Relaxed structures: amorphous Si52Al34B14 oxynitride with 45% N

A learned potential made each cell by melting and quenching, and DFT then relaxed it at 0 K.

A cell of the glass, with its volume free (Al14B6N26O33Si21), relaxed in r2SCAN+rVV10:
100
Lattice="10.758 0 0 0 10.758 0 0 0 10.758" pbc="T T T"
N 1.329 1.757 0.239
Al 10.199 2.498 0.171
N 4.638 5.672 0.2
N 10.074 5.74 0.288
O 3.71 10.62 0.292
N 8.351 3.121 0.368
Al 8.304 5.003 0.374
O 8.683 9.98 0.743
Al 4.327 8.946 0.768
Al 2.688 1.14 1.317
B 7.534 2.487 1.302
O 3.209 7.708 1.302
O 2.722 4.97 1.374
Si 3.809 6.246 1.637
O 7.577 1.204 1.753
O 10.569 3.416 1.786
Si 10.332 5.039 1.774
Si 8.634 0.018 2.139
O 6.559 3.228 2.197
O 5.222 9.258 2.221
N 8.669 5.098 2.345
O 7.244 7.548 2.403
N 10.161 0.786 2.49
N 3.752 2.099 2.546
O 0.672 5.733 2.707
O 1.813 0.4 2.853
N 4.85 6.488 3.006
Si 5.789 8.011 2.992
B 0.477 0.075 3.062
Si 5.258 2.531 3.134
Si 8.233 6.529 3.141
Al 10.222 2.463 3.289
O 8.271 9.915 3.445
Al 7.651 3.94 3.585
O 6.053 1.342 3.939
N 9.534 7.264 3.873
O 1.023 2.901 4.029
Si 0.284 6.531 4.041
Al 2.753 1.484 4.052
O 0.232 9.854 4.076
O 7.197 5.663 4.218
N 5.379 3.845 4.33
Si 5.511 5.609 4.306
O 1.482 7.587 4.333
N 8.827 2.839 4.441
Al 9.215 8.953 4.519
O 5.975 8.22 4.577
N 4.065 0.425 4.946
B 5.472 0.526 4.881
Si 1.37 4.048 5.107
O 2.947 4.238 5.076
O 0.431 5.359 5.179
Si 1.075 8.886 5.182
Si 4.419 4.108 5.805
N 2.045 1.421 5.854
N 4.977 5.743 5.917
Si 6.475 8.973 5.92
N 6.255 10.628 5.924
O 10.47 8.534 6.013
O 8.141 8.761 5.957
Si 8.677 2.545 6.138
N 2.195 9.423 6.246
Si 3.119 0.137 6.309
O 1.078 3.534 6.668
O 9.616 1.214 6.764
O 7.21 2.291 6.752
B 1.477 2.155 6.862
O 9.161 3.844 6.942
N 4.391 3.173 7.195
N 5.775 8.209 7.229
Si 4.956 6.738 7.315
Al 6.546 0.87 7.38
Al 9.354 8.827 7.359
Al 10.539 4.342 7.73
O 3.371 6.817 7.78
Si 1.888 9.551 7.937
Si 10.456 0.86 8.139
O 0.215 10.023 8.054
N 3.26 10.625 8.073
N 1.161 1.707 8.191
O 10.557 5.999 8.289
B 3.868 3.369 8.364
O 5.642 5.93 8.549
N 8.294 9.186 8.698
B 2.462 7.004 8.779
Al 6.473 8.966 8.783
O 1.839 8.243 8.875
N 6.246 0.17 9.056
Al 4.457 10.718 9.433
O 9.556 1.062 9.507
N 0.296 3.777 9.516
Si 1.585 2.606 9.603
N 3.184 3.432 9.556
N 2.048 5.969 9.708
Si 0.369 5.546 9.765
Al 8.312 10.515 9.908
Si 5.761 6.568 10.067
N 5.386 8.282 10.123
Si 3.178 4.944 10.518
O 7.235 6.171 10.55

A cell of the glass, with its volume free (Al14B5N27O32Si22), relaxed in r2SCAN+rVV10:
100
Lattice="10.4342 0 0 0 10.4342 0 0 0 10.4342" pbc="T T T"
N 4.617 4.7 0.168
Si 5.121 8.697 0.199
Si 1.364 0.698 0.531
O 4.836 7.198 0.586
Al 0.648 5.18 0.875
Si 0.931 8.231 0.884
N 9.638 8.242 0.859
B 4.778 5.898 0.983
O 4.519 9.829 1.116
O 2.664 1.312 1.219
O 7.178 4.036 1.235
O 1.126 3.598 1.28
N 1.579 6.698 1.309
Si 8.704 6.859 1.319
Si 5.54 3.929 1.434
Al 8.746 1.283 1.575
N 0.193 0.908 1.822
Al 4.112 0.86 1.988
N 5.359 2.318 1.977
N 9.483 5.502 2.19
O 7.419 7.203 2.247
Si 0.381 2.652 2.326
N 5.196 5.477 2.283
N 9.132 2.83 2.41
O 1.526 8.834 2.444
Si 8.223 4.214 2.482
O 7.505 0.618 2.788
Si 1.798 7.208 2.95
Al 0.553 10.14 3.144
Si 6.43 6.266 3.194
Si 6.008 1.593 3.386
B 9.995 5.751 3.607
O 1.168 2.908 3.68
N 9.482 9.268 3.682
N 4.63 0.639 3.793
N 7.221 4.819 3.755
O 3.118 6.988 3.755
N 0.379 6.89 3.856
Si 8.304 10.34 4.128
O 1.402 0.399 4.427
N 5.946 7.214 4.505
O 9.637 5 4.662
N 6.621 2.338 4.761
Si 10.005 8.094 4.786
O 9.128 1.124 4.867
Al 4.294 6.421 4.903
Si 6.35 3.999 5.014
N 4.72 4.566 5.092
Si 1.504 3.138 5.22
N 7.143 9.867 5.205
Si 3.943 0.935 5.318
B 3.548 3.847 5.374
O 2.304 4.579 5.395
N 3.088 2.432 5.539
Si 6.908 8.189 5.529
N 8.72 7.494 5.748
O 0.853 8.615 5.686
Si 1.489 10.11 5.877
O 0.043 2.995 5.99
O 3.111 10.133 6.033
Al 6.861 1.043 6.093
Si 9.778 1.548 6.286
Al 9.45 5.738 6.258
O 6.983 4.285 6.511
O 3.782 7.12 6.472
O 5.125 1.052 6.573
N 0.615 0.651 6.966
O 0.672 5.871 7.101
O 8.342 1.548 7.221
N 6.505 8.147 7.158
Al 2.226 6.873 7.279
B 6.846 5.227 7.52
Al 8.206 7.722 7.628
Al 5.05 7.332 7.736
N 8.274 5.784 7.797
O 1.48 3.319 8.012
O 1.977 8.463 7.957
Al 4.619 1.529 8.225
N 5.617 5.615 8.168
Al 1.503 1.631 8.252
O 4.271 3.17 8.422
Si 1.275 4.845 8.417
O 9.09 8.85 8.525
O 3.057 0.58 8.609
N 2.807 5.59 8.557
Si 4.298 4.722 8.889
N 6.234 1.123 9.03
Al 7.963 1.889 8.999
Si 2.703 9.385 9.013
O 4.259 8.695 9.122
O 8.3 3.539 9.271
Si 8.828 5.081 9.301
N 0.067 5.166 9.579
B 6.468 10.393 9.621
O 0.702 1.462 9.746
Al 8.649 9.286 10.093
N 6.712 9.189 10.191
O 8.535 0.724 10.328
O 8.165 6.126 10.398
N 1.678 9.479 10.392

A cell of the glass, with its volume free (Al14B6N26O33Si21), relaxed in r2SCAN+rVV10:
100
Lattice="10.3464 0 0 0 10.3464 0 0 0 10.3464" pbc="T T T"
Si 3.197 2.088 0.009
N 9.319 7.858 0.106
O 6.777 8.669 0.095
N 1.83 1.104 0.242
N 3.049 8.867 0.175
B 8.27 2.772 0.31
Si 2.977 7.144 0.407
O 2.983 3.579 0.475
N 9.468 2.363 0.593
O 4.688 1.636 0.762
Al 4.345 4.634 0.826
N 1.286 6.733 0.846
B 0.351 7.757 0.767
N 0.535 9.222 1.002
Si 0.449 5.174 1.113
Si 2.162 9.996 1.061
Si 7.722 7.927 1.168
N 9.139 5.487 1.271
N 4.062 6.321 1.388
N 6.884 6.493 1.646
B 7.943 5.552 2.004
O 5.337 3.907 2.24
O 1.274 4.357 2.209
Al 5.374 2.05 2.442
Si 5.31 6.921 2.369
N 2.837 0.026 2.536
O 5.062 8.524 2.637
N 8.306 8.497 2.649
Al 9.926 9.39 2.602
O 6.991 1.499 2.761
O 7.618 4.698 3.155
N 9.631 0.597 3.289
Si 3.655 9.079 3.277
O 2.606 7.868 3.355
Si 5.959 4.624 3.629
O 10.343 7.99 3.654
Si 8.084 0.972 3.821
Si 1.248 3.945 3.807
N 5.362 6.148 3.909
B 8.908 7.954 3.881
N 4.466 2.069 3.972
Al 2.934 1.162 4.051
N 1.537 2.333 4.145
O 10.122 4.474 4.266
Al 0.06 1.5 4.601
Al 8.507 4.025 4.634
O 2.382 4.851 4.592
Al 1.488 7.887 4.693
O 3.885 9.823 4.718
O 8.694 2.27 4.815
O 7.575 10.233 4.9
N 6.255 3.732 5.086
N 8.503 7.75 5.246
Si 5.182 2.375 5.439
O 1.35 9.454 5.443
Al 4.944 6.969 5.52
O 0.796 6.54 5.739
O 3.168 7.113 5.739
O 5.831 8.513 5.749
Si 2.281 5.731 5.943
Si 7.442 8.945 5.873
O 8.067 5.208 5.988
O 5.754 1.079 6.232
Al 9.392 6.472 6.282
Al 4.696 10.01 6.327
O 0.36 1.062 6.438
Si 6.524 4.723 6.513
N 3.043 0.925 6.672
O 4.247 3.003 6.688
Si 1.702 10.293 6.758
N 5.288 5.823 6.921
O 10.266 3.806 6.959
B 3.668 1.975 7.369
Si 10.111 2.293 7.397
N 2.506 5.04 7.466
N 7.696 9.276 7.55
O 8.629 1.731 7.7
O 6.796 3.722 7.756
O 9.901 6.255 7.974
O 1.853 9.28 8.047
Al 0.79 4.892 8.119
N 4.635 9.28 8.063
Si 4.052 5.584 8.201
Si 8.242 0.306 8.368
O 0.721 2.221 8.694
O 3.999 1.941 8.834
Si 3.259 8.664 8.784
Al 6.259 9.155 8.845
N 3.379 6.949 9.056
O 6.791 0.599 9.179
Si 6.607 4.475 9.222
O 7.551 5.751 9.21
N 4.944 4.68 9.418
N 9.593 0.048 9.483
Al 5.762 1.92 9.631
Al 9.175 6.087 9.644
O 0.328 4.787 9.822
Si 0.21 1.473 10.058
B 9.824 9.26 10.247
N 7.009 3.163 10.288

A cell of the glass, with its volume free (Al14B6N28O32Si22), relaxed in r2SCAN+rVV10:
102
Lattice="10.6668 0 0 0 10.6668 0 0 0 10.6668" pbc="T T T"
Al 9.049 7.773 0
N 7.866 9.121 0.013
N 0.175 8.198 0.081
N 0.04 4.809 0.308
N 4.355 7.063 0.395
Si 3.587 8.583 0.428
Si 4.613 3.175 0.627
Al 2.395 1.881 0.724
N 4.71 9.893 0.684
O 1.041 0.641 0.793
Si 6.712 4.353 0.778
Al 6.563 9.242 1.227
Si 7.069 1.421 1.297
N 6.124 2.812 1.321
N 3.226 3.334 1.546
B 10.433 4.558 1.556
O 8.817 6.947 1.553
O 8.594 1.862 1.653
B 4.946 6.974 1.793
Al 0.738 8.185 1.811
N 2.798 8.69 1.963
O 6.658 0.112 2.108
N 6.182 7.654 2.097
O 6.93 5.16 2.182
Si 1.025 0.401 2.478
Si 7.518 6.675 2.471
O 1.29 6.702 2.633
Al 3.844 10.156 2.568
N 2.697 1.043 2.654
N 10.031 4.049 2.738
O 4.112 6.443 2.78
Si 9.497 2.394 2.885
Si 2.728 7.289 3.049
N 0.467 9.553 3.035
Si 3.246 2.732 3.124
N 10.556 1.237 3.505
O 4.681 2.749 3.905
O 8.441 2.886 4.067
O 2.314 3.689 4.058
N 8.176 6.438 4.076
Al 9.008 4.74 4.153
N 4.618 9.721 4.2
Si 10.205 10.255 4.304
O 6.748 1.068 4.4
O 8.656 9.84 4.441
O 2.713 7.86 4.571
Si 5.652 0.08 5.061
B 8.281 7.11 5.244
Si 7.646 2.079 5.257
Si 3.773 8.748 5.387
Si 5.037 2.831 5.525
Si 2.46 4.123 5.624
N 6.654 3.317 5.887
N 9.223 4.598 5.939
N 4.755 1.218 6.03
N 10.524 10.043 6.033
O 6.516 9.831 6.103
O 1.366 2.98 6.241
O 3.966 3.854 6.178
Al 8.483 9.702 6.236
N 1.767 5.468 6.281
O 8.543 1.401 6.408
O 4.563 7.694 6.367
N 8.377 7.738 6.427
O 3.162 9.81 6.489
Al 0.178 4.642 6.74
Si 7.765 4.299 6.794
Si 3.805 0.467 7.225
B 1.431 2.035 7.224
O 6.99 5.611 7.298
B 0.354 10.014 7.266
B 4.992 7.323 7.623
O 2.589 1.447 7.668
O 0.264 1.767 7.829
Si 7.607 7.023 7.846
Al 6.277 9.595 7.848
Al 2.264 6.088 7.938
Al 9.145 2.026 8.019
O 7.997 9.999 8.017
O 8.269 3.568 8.17
O 1.263 7.45 8.239
N 6.174 7.836 8.236
O 4.133 6.465 8.334
N 0.102 4.489 8.5
N 4.87 10.632 8.491
N 0.624 10.022 8.601
O 8.66 6.661 9.115
Si 1.107 8.557 9.388
Al 9.254 4.841 9.486
N 2.589 5.099 9.542
Al 0.338 1.013 9.62
N 9.25 1.308 9.662
Al 8.24 10.543 9.698
Si 1.154 4.252 9.796
O 2.664 8.919 9.844
Si 4.084 5.768 9.966
Si 5.033 0.388 10.102
O 1.424 2.582 10.057
O 6.628 0.886 10.336
O 4.072 1.727 10.469
N 5.206 4.579 10.514
O 8.014 4.439 10.603

A cell of the glass, with its volume free (Al14B6N26O33Si21), relaxed in r2SCAN+rVV10:
100
Lattice="10.4258 0 0 0 10.4258 0 0 0 10.4258" pbc="T T T"
N 6.808 4.001 0.135
Si 8.374 3.127 0.239
O 2.83 7.14 0.166
O 2.742 1.731 0.29
N 0.487 6.553 0.25
Si 3.973 0.653 0.382
Al 0.578 4.711 0.384
N 6.579 8.779 0.454
B 1.507 7.432 0.575
O 9.343 4.281 0.75
Si 7.14 5.825 0.811
N 5.437 6.043 0.799
Si 6.16 2.524 1.002
Si 0.276 9.98 0.996
N 1.498 8.787 1.342
O 9.267 9.352 1.291
O 1.355 3.576 1.608
Al 5.118 9.097 1.635
N 7.744 2.185 1.664
Al 3.248 3.563 1.759
O 0.51 0.926 1.854
O 4.893 2.857 1.911
Al 7.855 8.598 1.877
N 4.074 0.166 1.974
O 7.774 6.741 2.108
Si 4.539 6.211 2.23
O 3.325 5.204 2.328
O 4.004 7.873 2.392
Si 0.841 2.326 2.593
Si 2.467 8.631 2.777
O 6.459 9.334 2.809
O 10.171 6.046 2.954
O 2.466 2.149 3.144
Si 8.239 2.771 3.224
O 7.498 4.248 3.327
Si 3.509 0.834 3.401
O 5.512 6.083 3.534
N 9.972 2.691 3.676
Al 8.792 6.809 3.723
O 1.873 7.468 3.713
O 8.303 8.575 3.826
N 2.576 9.895 3.966
Si 0.851 6.291 4.079
B 7.067 9.253 4.054
O 4.747 1.385 4.269
O 1.742 4.974 4.397
Si 6.615 5.232 4.362
O 7.393 1.993 4.477
O 7.811 6.132 4.98
Si 6.07 1.081 5.154
N 6.49 9.892 5.157
N 10.253 6.777 5.384
Al 0.034 2.955 5.534
N 6.043 4.364 5.639
Si 2.47 9.592 5.669
Si 2.364 4.686 5.882
N 3.38 3.308 5.98
Al 7.25 3.103 6.069
O 8.895 3.662 6.063
O 3.247 8.279 6.126
O 3.253 0.45 6.248
O 1.097 1.758 6.225
Al 10.035 8.281 6.295
N 3.643 5.707 6.411
O 0.944 9.472 6.409
Al 9.622 5.337 6.456
O 5.778 7.572 6.48
N 0.87 4.344 6.639
Si 4.681 4.32 6.598
O 8.447 9.11 6.61
N 6.154 1.828 6.681
Si 2.666 1.923 6.668
Si 4.255 7.224 6.829
Al 6.535 9.106 6.81
B 8.592 8.794 7.968
O 5.476 10.148 7.981
Al 5.117 1.511 8.124
B 0.524 4.421 8.124
O 5.153 4.215 8.17
N 9.851 8.18 8.232
N 3.3 1.959 8.254
N 9.794 5.256 8.271
Al 0.752 9.459 8.357
O 4.315 7.283 8.494
O 2.262 8.85 8.667
N 7.409 8.922 8.741
N 1.23 3.816 9.246
Al 9.628 6.657 9.38
N 8.838 2.071 9.463
Si 2.632 2.905 9.472
Si 3.422 8.181 9.499
B 9.746 1.149 9.582
Si 6.008 9.855 9.563
N 0.234 0.148 9.73
Al 5.127 4.788 9.83
N 7.838 6.702 9.938
B 7.288 7.991 9.869
N 5.581 1.279 10.141
N 4.318 9.484 10.177
O 3.632 3.95 10.338

A cell of the glass, with its volume free (Al14B5N27O32Si22), relaxed in r2SCAN+rVV10:
100
Lattice="10.5358 0 0 0 10.5358 0 0 0 10.5358" pbc="T T T"
O 6.464 7.525 0.007
N 0.57 2.188 0.119
B 5.884 9.045 0.082
O 7.08 9.917 0.085
N 2.469 10.384 0.389
Al 7.062 1.43 0.522
Al 9.812 6.774 0.51
O 10.002 9.771 0.649
Al 1.199 9.084 0.65
N 5.128 1.394 1.003
O 3.094 6.146 1.003
O 6.578 3.382 1.078
O 8.289 5.672 1.096
N 4.912 9.213 1.191
Si 3.982 0.144 1.257
O 2.226 3.762 1.399
Si 7.236 6.926 1.426
N 8.633 1.946 1.528
Si 10.295 2.162 1.631
Al 8.204 3.802 1.645
O 8.514 7.993 1.738
O 0.188 6.148 1.865
Si 5.378 2.747 1.998
Si 3.056 4.938 2.128
O 10.196 3.752 2.324
Al 9.606 9.268 2.314
O 0.834 8.766 2.408
N 5.982 6.736 2.466
N 4.523 4.206 2.595
Al 4.854 8.158 2.638
O 0.883 1.475 2.654
O 3.406 0.501 2.783
Si 0.459 5.102 3.007
O 7.551 4.376 3.246
Al 5.909 5.317 3.533
Si 2.134 1.038 3.607
O 5.669 2.302 3.582
N 2.111 5.236 3.565
N 3.276 8.302 3.688
O 9.347 10.162 3.731
Si 1.639 8.699 3.833
Al 4.401 3.279 4.279
O 9.966 5.351 4.284
O 5.614 8.558 4.312
Si 8.456 4.88 4.49
N 1.485 10.262 4.527
N 2.842 2.272 4.671
O 0.695 7.684 4.72
Si 10.363 0.105 4.886
O 10.495 1.749 5.084
N 7.29 5.927 5.107
N 4.773 4.983 5.16
Al 2.962 5.841 5.169
Si 4.109 8.588 5.178
O 8.632 3.587 5.494
B 6.196 9.128 5.466
O 7.46 8.735 5.766
B 2.746 2.604 5.962
Si 0.358 7.195 6.249
Si 7.715 7.194 6.221
N 3.571 7.366 6.155
N 5.051 9.676 6.18
Si 9.793 2.558 6.258
Si 6.115 5.259 6.342
O 9.926 10.061 6.286
B 7.643 2.999 6.486
O 9.307 6.982 6.502
N 1.574 5.89 6.617
N 8.405 1.854 6.896
N 6.579 3.728 6.927
N 2.914 3.21 7.13
O 0.142 3.433 7.204
N 6.575 6.643 7.375
Si 2.443 7.287 7.407
N 1.05 8.244 7.397
Al 1.487 4.382 7.71
Al 0.166 9.801 7.791
Si 5.283 10.252 7.798
O 6.869 10.366 7.764
O 4.499 1.119 7.954
Si 7.976 0.906 8.252
Si 3.908 2.565 8.458
O 1.228 0.34 8.573
O 9.154 10.308 8.713
Al 6.65 3.556 8.901
O 4.908 3.682 8.98
N 3.224 7.141 8.973
Al 7.29 6.603 9.108
B 4.13 8.13 9.122
N 5.021 9.124 9.131
O 7.523 4.95 9.346
N 7.358 1.945 9.355
N 1.613 4.865 9.511
N 2.781 2.31 9.645
O 8.782 7.56 9.622
Si 1.712 1.029 9.939
Al 8.675 9.297 10.093
Si 2.111 6.386 10.203
Si 1.761 3.418 10.421
N 0.888 7.509 10.369
